Relaxed crystal structures

U2ON2 (P3m1), relaxed in r2SCAN:
{"group": "P3m1", "cell": {"a": 3.736, "c": 5.867}, "sites": [["N", "1a", 0, 0, 0], ["U", "1b", "1/3", "2/3", 0.2636], ["U", "1c", "2/3", "1/3", 0.7865], ["O", "1b", "1/3", "2/3", 0.6691], ["N", "1c", "2/3", "1/3", 0.3747]]}

Hf2TaN2 (R3m), relaxed in r2SCAN:
{"group": "R3m", "cell": {"a": 3.157, "c": 22.961}, "sites": [["Hf", "3a", 0, 0, 0], ["Hf", "3a", 0, 0, 0.2185], ["Ta", "3a", 0, 0, 0.7785], ["N", "3a", 0, 0, 0.3905], ["N", "3a", 0, 0, 0.6103]]}

Hf2WN2 (I4/mmm), relaxed in r2SCAN:
{"group": "I4/mmm", "cell": {"a": 3.177, "c": 12.604}, "sites": [["W", "2a", 0, 0, 0], ["Hf", "4e", 0, 0, 0.3491], ["N", "4e", 0, 0, 0.1707]]}

UHf2N2 (R-3m), relaxed in r2SCAN:
{"group": "R-3m", "cell": {"a": 3.263, "c": 24.707}, "sites": [["U", "3a", 0, 0, 0], ["Hf", "6c", 0, 0, 0.2203], ["N", "6c", 0, 0, 0.3984]]}

UHf2N2 (R-3m), no spin, relaxed in r2SCAN:
{"group": "R-3m", "cell": {"a": 3.23, "c": 24.716}, "sites": [["U", "3a", 0, 0, 0], ["Hf", "6c", 0, 0, 0.2207], ["N", "6c", 0, 0, 0.3982]]}

LuHf2N2 (P-3m1), relaxed in r2SCAN:
{"group": "P-3m1", "cell": {"a": 3.256, "c": 7.918}, "sites": [["Lu", "1a", 0, 0, 0], ["Hf", "2d", "1/3", "2/3", 0.3307], ["N", "2d", "2/3", "1/3", 0.179]]}

LuHf2CN (P3m1), relaxed in r2SCAN:
{"group": "P3m1", "cell": {"a": 3.308, "c": 8.024}, "sites": [["Lu", "1a", 0, 0, 0], ["Hf", "1b", "1/3", "2/3", 0.3279], ["Hf", "1c", "2/3", "1/3", 0.6776], ["C", "1c", "2/3", "1/3", 0.1907], ["N", "1b", "1/3", "2/3", 0.822]]}

LuHf2N2 (R-3m), relaxed in PBEsol:
{"group": "R-3m", "cell": {"a": 3.249, "c": 23.423}, "sites": [["Lu", "3a", 0, 0, 0], ["Hf", "6c", 0, 0, 0.2223], ["N", "6c", 0, 0, 0.3936]]}
